Relaxed structures: P63/mmc Mg(10-11) on P4/mbm V3B2(110)

5 cells of Mg(10-11) on 4 of V3B2(110), with [1-543] along [1-12]; the film is strained by +2.6% and +1.8% in the plane and −1.8% along its normal. The learned potential PET-MAD placed the film on the substrate, for up to three pairs of terminations. DFT then relaxed up to 6 Å on each side of the interface, with the rest of the substrate held and the rest of the film rigid, and the same atoms of each slab alone.

The interface (B48Mg50V72), relaxed in r2SCAN+rVV10:
170
Lattice="6.0051 8.0583 0 -6.0051 8.0583 0 0 0 35.84" pbc="T T F"
V -1.501 2.019 6.686
V 1.502 2.019 6.686
V -1.501 10.077 6.686
V 1.502 10.077 6.686
V -0.001 0.015 7.039
V 0.001 4.019 7.038
V -3.003 8.073 7.039
V -0.001 8.073 7.039
V 3.002 8.073 7.039
V -3.002 12.077 7.038
V 0.001 12.077 7.038
V 3.003 12.077 7.038
V -4.504 6.044 7.741
V -1.502 6.044 7.741
V 1.501 6.043 7.741
V 4.503 6.043 7.741
B -0.001 2.016 8.246
B -3.003 10.074 8.246
B -0.001 10.074 8.246
B 3.002 10.074 8.246
V -1.501 3.458 9.124
V 1.502 3.458 9.124
B -3.003 5.142 9.085
B -0.001 5.142 9.085
B 3.002 5.142 9.085
B -3.003 6.943 9.084
B -0.001 6.944 9.084
B 3.002 6.944 9.084
V -4.503 8.628 9.122
V -1.501 8.628 9.122
V 1.502 8.628 9.122
V 4.504 8.628 9.122
V -1.501 11.517 9.124
V 1.502 11.517 9.124
B -0.001 13.2 9.085
B -0.001 15.002 9.084
B 0 2.014 10.023
B -3.002 10.073 10.023
B 0 10.073 10.023
B 3.003 10.073 10.023
V -4.504 6.044 10.552
V -1.501 6.044 10.552
V 1.501 6.044 10.552
V 4.504 6.044 10.552
V -3.002 4.035 11.128
V 0 4.035 11.128
V 3.003 4.035 11.128
V -3.002 8.053 11.126
V 0.001 8.053 11.126
V 3.003 8.053 11.126
V 0 12.093 11.128
V 0.001 16.111 11.126
V -1.502 2.014 11.708
V 1.501 2.014 11.708
V -1.502 10.073 11.708
V 1.501 10.073 11.708
B -3.003 6.044 12.237
B 0 6.044 12.237
B 3.003 6.044 12.237
B 0 14.102 12.237
B 0.001 1.116 13.131
B 0.001 2.914 13.13
V -1.501 4.61 13.136
V 1.503 4.611 13.139
V -4.504 7.476 13.138
V -1.501 7.479 13.137
V 1.502 7.477 13.138
V 4.504 7.473 13.143
B -3.002 9.179 13.132
B 0 9.179 13.133
B 3.002 9.175 13.132
B -3.001 10.975 13.138
B -0.001 10.975 13.138
B 3.001 10.972 13.131
V -1.501 12.668 13.141
V 1.5 12.669 13.14
B -3.004 6.043 14.026
B 0.002 6.043 14.026
B 3.004 6.039 14.036
B -0.002 14.096 14.036
V -1.501 2.015 14.559
V 1.501 2.018 14.564
V -1.5 10.079 14.57
V 1.502 10.078 14.568
V 0.002 4.017 15.149
V -3.002 8.069 15.141
V 0.002 8.071 15.143
V 3.008 8.063 15.147
V 5.999 8.061 15.144
V 3.001 12.077 15.149
V -3.004 12.076 15.173
V 0.003 12.075 15.174
V -1.5 6.035 15.721
V 1.499 6.034 15.743
V 1.502 14.088 15.745
V -1.502 14.082 15.773
B -0.008 2.01 16.206
B -3.007 10.079 16.242
B 0.007 10.078 16.249
B 3.01 10.073 16.207
V -1.499 3.447 17.15
B -2.991 5.167 17.11
B -0.004 5.17 17.113
B -2.984 6.909 17.081
B -0.016 6.912 17.087
B 2.991 6.923 17.108
V -4.507 8.626 17.085
V -1.5 8.621 17.104
V 1.508 8.638 17.101
V 4.505 8.655 17.137
B 0.008 14.977 17.107
V 1.461 3.43 17.161
B 2.985 5.17 17.187
V -1.496 11.49 17.154
V 1.538 11.495 17.187
B 0.009 13.226 17.184
B 0.001 1.998 17.894
B 3.024 10.065 17.894
B -3.009 10.035 17.953
B 0.006 10.049 17.962
Mg -4.435 6.195 18.82
Mg 1.436 6.261 18.837
Mg -1.498 5.976 18.853
Mg 4.501 6.353 18.863
Mg -3.042 11.933 19.473
Mg -0.058 11.945 19.594
Mg -4.573 9.389 19.701
Mg 1.601 9.527 19.699
Mg -1.44 2.207 19.757
Mg -1.447 9.242 19.779
Mg 2.861 12.171 21.462
Mg 0.224 4.109 21.723
Mg 3.006 5.747 21.747
Mg -3.019 7.294 21.654
Mg 0.186 7.327 21.855
Mg 3.095 8.827 21.974
Mg -3.008 10.535 22.012
Mg 0.183 13.853 21.985
Mg 0.185 0.877 22.283
Mg 0.226 10.52 22.254
Mg -1.651 2.478 24.166
Mg -1.651 5.701 24.166
Mg 4.354 7.313 24.166
Mg -1.651 8.925 24.166
Mg -1.651 12.148 24.166
Mg 1.58 2.481 24.592
Mg 1.58 5.704 24.592
Mg -4.425 7.316 24.592
Mg 1.58 8.927 24.592
Mg 1.58 12.151 24.592
Mg -0.314 0.868 26.521
Mg -0.314 4.092 26.521
Mg -0.314 7.315 26.521
Mg -0.314 10.538 26.521
Mg -0.314 13.761 26.521
Mg 2.915 4.094 26.984
Mg -3.09 5.706 26.984
Mg 2.915 7.318 26.984
Mg -3.09 8.929 26.984
Mg 2.915 10.541 26.984
Mg 1.005 2.481 28.939
Mg 1.005 5.705 28.939
Mg -5 7.316 28.939
Mg 1.005 8.928 28.939
Mg 1.005 12.151 28.939
Mg -1.724 4.095 29.314
Mg -1.724 7.319 29.314
Mg 4.281 8.93 29.314
Mg -1.724 10.542 29.314
Mg -1.724 13.765 29.314

The strained slab of P63/mmc Mg(10-11) alone (Mg50), relaxed in r2SCAN+rVV10:
50
Lattice="6.0051 8.0583 0 -6.0051 8.0583 0 0 0 23.04" pbc="T T F"
Mg 1.656 4.08 6.584
Mg 1.656 7.303 6.584
Mg -4.349 8.915 6.584
Mg 1.656 10.527 6.584
Mg 1.656 13.75 6.584
Mg -1.074 2.47 6.961
Mg -1.074 5.693 6.961
Mg 4.931 7.305 6.961
Mg -1.074 8.916 6.961
Mg -1.074 12.14 6.961
Mg -2.986 4.08 8.916
Mg 3.019 5.691 8.916
Mg -2.986 7.303 8.916
Mg 3.019 8.915 8.916
Mg -2.986 10.526 8.916
Mg 0.245 0.857 9.378
Mg 0.245 4.08 9.378
Mg 0.245 7.303 9.378
Mg 0.245 10.527 9.378
Mg 0.245 13.75 9.378
Mg -1.652 2.466 11.307
Mg -1.652 5.689 11.307
Mg 4.353 7.301 11.307
Mg -1.652 8.913 11.307
Mg -1.652 12.136 11.307
Mg 1.579 2.469 11.733
Mg 1.579 5.692 11.733
Mg -4.426 7.304 11.733
Mg 1.579 8.915 11.733
Mg 1.579 12.139 11.733
Mg -0.315 0.856 13.662
Mg -0.315 4.08 13.662
Mg -0.315 7.303 13.662
Mg -0.315 10.526 13.662
Mg -0.315 13.749 13.662
Mg 2.914 4.082 14.125
Mg -3.091 5.694 14.125
Mg 2.914 7.305 14.125
Mg -3.091 8.917 14.125
Mg 2.914 10.529 14.125
Mg 1.004 2.469 16.08
Mg 1.004 5.693 16.08
Mg -5.001 7.304 16.08
Mg 1.004 8.916 16.08
Mg 1.004 12.139 16.08
Mg -1.725 4.083 16.456
Mg -1.725 7.306 16.456
Mg 4.28 8.918 16.456
Mg -1.725 10.53 16.456
Mg -1.725 13.753 16.456

The interface (B48Mg50V72), relaxed in r2SCAN+rVV10:
170
Lattice="6.0051 8.0583 0 -6.0051 8.0583 0 0 0 35.84" pbc="T T F"
V -0.007 3.979 6.702
V -3.009 12.038 6.702
V -0.007 12.038 6.702
V 2.996 12.038 6.702
V -1.503 5.897 7.301
V 1.5 5.897 7.301
V -1.503 13.955 7.301
V 1.5 13.955 7.301
B 0.002 2.092 7.824
B -3.001 10.15 7.824
B 0.002 10.15 7.824
B 3.005 10.15 7.824
V -4.502 8.717 8.535
V -1.499 8.717 8.535
V 1.503 8.717 8.535
V 4.506 8.717 8.535
B -3.003 5.141 8.636
B -0.001 5.141 8.636
B 3.002 5.141 8.636
B -3.003 6.935 8.563
B -0.001 6.935 8.563
B 3.002 6.935 8.563
B -0.001 13.199 8.636
B -0.001 14.993 8.563
V -1.501 3.473 8.659
V 1.502 3.473 8.659
V -1.501 11.531 8.659
V 1.501 11.531 8.659
B 0.001 2.003 9.541
B -3.002 10.062 9.541
B 0.001 10.062 9.541
B 3.003 10.062 9.541
V -4.504 6.054 10.049
V -1.502 6.054 10.049
V 1.501 6.054 10.049
V 4.503 6.054 10.049
V 0.001 0.004 10.572
V -3.002 8.062 10.572
V 0.001 8.062 10.572
V 3.003 8.062 10.572
V -3.003 4.042 10.655
V 0 4.042 10.655
V 3.002 4.042 10.655
V 0 12.101 10.655
V -4.504 10.066 11.212
V -1.501 10.066 11.212
V 1.501 10.066 11.212
V 4.504 10.066 11.212
B -3.003 6.059 11.736
B 0 6.059 11.736
B 3.002 6.059 11.736
B 0 14.117 11.736
B 0 1.121 12.627
B 0 2.908 12.627
V -1.501 4.606 12.627
V 1.501 4.606 12.627
V -4.504 7.482 12.627
V -1.501 7.482 12.627
V 1.501 7.482 12.627
V 4.504 7.482 12.627
B -3.003 9.179 12.627
B 0 9.179 12.627
B 3.003 9.179 12.627
B -3.003 10.966 12.627
B 0 10.966 12.627
B 3.002 10.966 12.627
V -1.501 12.664 12.627
V 1.501 12.664 12.627
B -3.005 6.054 13.512
B 0.001 6.055 13.512
B 3.005 6.054 13.513
B -0.001 14.111 13.514
V -1.501 2.016 14.078
V 1.501 2.014 14.079
V -1.502 10.074 14.079
V 1.502 10.073 14.079
V 0.001 4.024 14.635
V -3.001 12.081 14.639
V -0.001 12.081 14.641
V 3.001 12.082 14.637
V -0.002 0.016 14.67
V -3.004 8.076 14.668
V 0 8.076 14.667
V 3.005 8.075 14.67
V -1.503 6.043 15.18
V 1.506 6.043 15.181
V -1.5 14.098 15.19
V 1.497 14.1 15.185
B -0.001 2.029 15.783
B -3.004 10.084 15.784
B 0.001 10.084 15.785
B 3.003 10.086 15.783
B -3.008 5.137 16.598
B 0.002 5.134 16.591
B 3.01 5.134 16.607
B -3.011 6.931 16.623
B 0.004 6.933 16.619
B 3.012 6.928 16.631
B -0.005 13.191 16.614
B -0.006 14.985 16.636
V -1.501 3.47 16.687
V 1.502 3.471 16.689
V -4.513 8.677 16.678
V -1.5 8.675 16.663
V 1.505 8.675 16.677
V 4.507 8.678 16.671
V -1.501 11.524 16.694
V 1.5 11.529 16.693
B -0.004 2.082 17.541
B -3.005 10.134 17.541
B 0.001 10.131 17.545
B 3.009 10.14 17.538
V -1.497 5.973 17.883
V 1.5 5.971 17.892
V -1.499 14.016 17.939
V 1.496 14.025 17.913
V -3.016 4.341 18.743
V 0.005 4.351 18.742
V 3.005 4.322 18.75
V 0.005 12.38 18.774
Mg -3.017 7.916 18.94
Mg 0.008 7.907 19.006
Mg 3.02 7.92 18.968
Mg -0.009 15.971 19.035
Mg -1.494 2.212 19.507
Mg 1.485 2.183 19.474
Mg -1.502 10.217 19.471
Mg 1.506 10.228 19.459
Mg -1.535 5.93 20.702
Mg 1.586 5.918 20.748
Mg 1.435 13.975 20.879
Mg -1.489 13.915 20.976
Mg 2.981 11.682 21.735
Mg -3.019 8.361 21.843
Mg 2.941 8.678 21.843
Mg -3.038 11.403 21.771
Mg 0.015 3.803 21.928
Mg 0.039 0.802 22.026
Mg 0.027 11.154 21.973
Mg 0.049 8.036 22.159
Mg -1.644 2.801 24.116
Mg -1.644 6.025 24.116
Mg 4.361 7.636 24.116
Mg -1.644 9.248 24.116
Mg -1.644 12.471 24.116
Mg 1.587 2.804 24.542
Mg 1.587 6.027 24.542
Mg -4.418 7.639 24.542
Mg 1.587 9.251 24.542
Mg 1.587 12.474 24.542
Mg -0.307 1.192 26.471
Mg -0.307 4.415 26.471
Mg -0.307 7.638 26.471
Mg -0.307 10.862 26.471
Mg -0.307 14.085 26.471
Mg 2.922 4.418 26.934
Mg -3.083 6.029 26.934
Mg 2.922 7.641 26.934
Mg -3.083 9.253 26.934
Mg 2.922 10.864 26.934
Mg 1.012 2.805 28.889
Mg 1.012 6.028 28.889
Mg -4.993 7.64 28.889
Mg 1.012 9.251 28.889
Mg 1.012 12.475 28.889
Mg -1.717 4.419 29.264
Mg 4.288 6.03 29.264
Mg -1.717 7.642 29.264
Mg 4.288 9.254 29.264
Mg -1.717 10.865 29.264

The interface (B48Mg50V72), relaxed in r2SCAN+rVV10:
170
Lattice="6.0051 8.0583 0 -6.0051 8.0583 0 0 0 36" pbc="T T F"
B 0.002 2.015 6.506
B -3.001 10.074 6.506
B 0.002 10.074 6.506
B 3.005 10.074 6.506
V -1.502 3.428 7.176
V 1.5 3.427 7.176
V -4.503 8.664 7.176
V -1.5 8.664 7.176
V 1.502 8.664 7.176
V 4.505 8.664 7.176
V -1.502 11.486 7.176
V 1.5 11.486 7.176
B -3.002 5.157 7.334
B 0.001 5.157 7.334
B 3.003 5.157 7.334
B -3.002 6.932 7.333
B 0.001 6.932 7.333
B 3.003 6.932 7.333
B 0.001 13.215 7.334
B 0.001 14.99 7.333
B -0.001 2.015 8.188
B -3.003 10.073 8.188
B -0.001 10.073 8.188
B 3.002 10.073 8.188
V -4.503 6.044 8.596
V -1.5 6.044 8.596
V 1.502 6.044 8.596
V 4.505 6.044 8.596
V 0 0.011 9.236
V 0 4.018 9.238
V -3.002 8.07 9.236
V 0 8.07 9.236
V 3.003 8.07 9.236
V -3.003 12.076 9.238
V 0 12.076 9.238
V 3.002 12.076 9.238
V -1.501 2.014 9.828
V 1.501 2.014 9.828
V -1.501 10.072 9.828
V 1.501 10.072 9.828
B -3.002 6.045 10.344
B 0 6.045 10.344
B 3.003 6.045 10.344
B 0 14.103 10.344
V -1.501 4.608 11.248
V 1.502 4.608 11.248
V -4.504 7.48 11.249
V -1.502 7.48 11.249
V 1.501 7.48 11.249
V 4.503 7.48 11.249
V -1.501 12.666 11.248
V 1.502 12.666 11.248
B -0.001 1.115 11.252
B 0 2.913 11.251
B -3.003 9.173 11.252
B -0.001 9.173 11.252
B 3.002 9.173 11.252
B -3.003 10.971 11.251
B -0.001 10.971 11.251
B 3.002 10.971 11.251
B -3.003 6.044 12.133
B 0 6.044 12.133
B 3.003 6.044 12.133
B 0 14.102 12.133
V 1.5 2.014 12.683
V -1.503 10.075 12.683
V 1.5 10.074 12.683
V 4.502 10.071 12.682
V -3.002 4.033 13.265
V 0 4.032 13.263
V 3.001 4.035 13.264
V -3.002 8.055 13.266
V 0 8.056 13.264
V 3.001 8.052 13.265
V 0 12.095 13.264
V 0 16.109 13.265
V -4.502 6.044 13.838
V -1.503 6.044 13.83
V 1.503 6.044 13.831
V -1.499 14.102 13.838
B -0.002 2.007 14.369
B -3.007 10.077 14.372
B -0.002 10.081 14.369
B 2.998 10.069 14.372
V -1.507 3.447 15.269
V 1.493 3.453 15.267
B -3.004 5.142 15.296
B 0.002 5.135 15.282
B 3.009 5.145 15.296
B -3.004 6.946 15.296
B 3.008 6.943 15.296
B 0.002 6.953 15.282
V -4.505 8.63 15.267
V -1.507 8.641 15.269
V 1.493 8.635 15.267
V 4.498 8.625 15.261
V -1.507 11.521 15.261
V 1.5 11.516 15.266
B 0.007 13.211 15.296
B 0.007 14.993 15.297
B -0.011 2.017 16.141
B -3.024 10.082 16.147
B -0.011 10.071 16.14
B 2.981 10.064 16.146
V -1.481 6.044 16.589
V 1.495 6.044 16.608
V -4.472 6.043 16.677
V -1.495 14.102 16.674
V -5.977 8.043 17.303
V 0.029 12.103 17.302
V -2.905 4.005 17.357
V 0.003 4.037 17.391
V 2.917 4.055 17.367
V 2.918 8.034 17.367
V -2.905 8.083 17.358
V 0.003 8.052 17.392
V 4.475 9.932 17.674
V -4.55 10.006 17.72
V 1.455 10.14 17.718
V -1.53 10.216 17.675
Mg -1.529 6.043 19.341
Mg 1.663 6.048 19.467
Mg 4.648 7.587 19.706
Mg -1.36 12.593 19.696
Mg -4.26 7.679 19.843
Mg 1.745 12.473 19.842
Mg -1.129 3.153 19.988
Mg -1.135 8.933 19.989
Mg 2.18 2.924 20.198
Mg 2.171 9.174 20.201
Mg 0.117 1.238 22.078
Mg 0.11 10.862 22.072
Mg 0.136 14.108 22.1
Mg 0.206 4.523 22.176
Mg 0.206 7.574 22.179
Mg -2.687 6.051 22.299
Mg 3.366 7.61 22.548
Mg -2.639 12.552 22.545
Mg -2.667 9.258 22.572
Mg 3.337 10.902 22.57
Mg 1.476 2.826 24.543
Mg 1.476 6.05 24.543
Mg -4.529 7.661 24.543
Mg 1.476 9.273 24.543
Mg 1.476 12.496 24.543
Mg -1.297 4.441 24.968
Mg -1.297 7.664 24.968
Mg 4.708 9.276 24.968
Mg -1.297 10.887 24.968
Mg -1.297 14.111 24.968
Mg 2.814 4.44 26.898
Mg -3.191 6.051 26.898
Mg 2.814 7.663 26.898
Mg -3.191 9.275 26.898
Mg 2.814 10.886 26.898
Mg 0.038 2.831 27.36
Mg 0.038 6.054 27.36
Mg 0.038 9.277 27.36
Mg 0.038 12.501 27.36
Mg 0.038 15.724 27.36
Mg -1.872 4.441 29.315
Mg 4.133 6.053 29.315
Mg -1.872 7.665 29.315
Mg 4.133 9.276 29.315
Mg -1.872 10.888 29.315
Mg 1.403 4.444 29.691
Mg 1.403 7.667 29.691
Mg -4.601 9.278 29.691
Mg 1.403 10.89 29.691
Mg 1.403 14.114 29.691
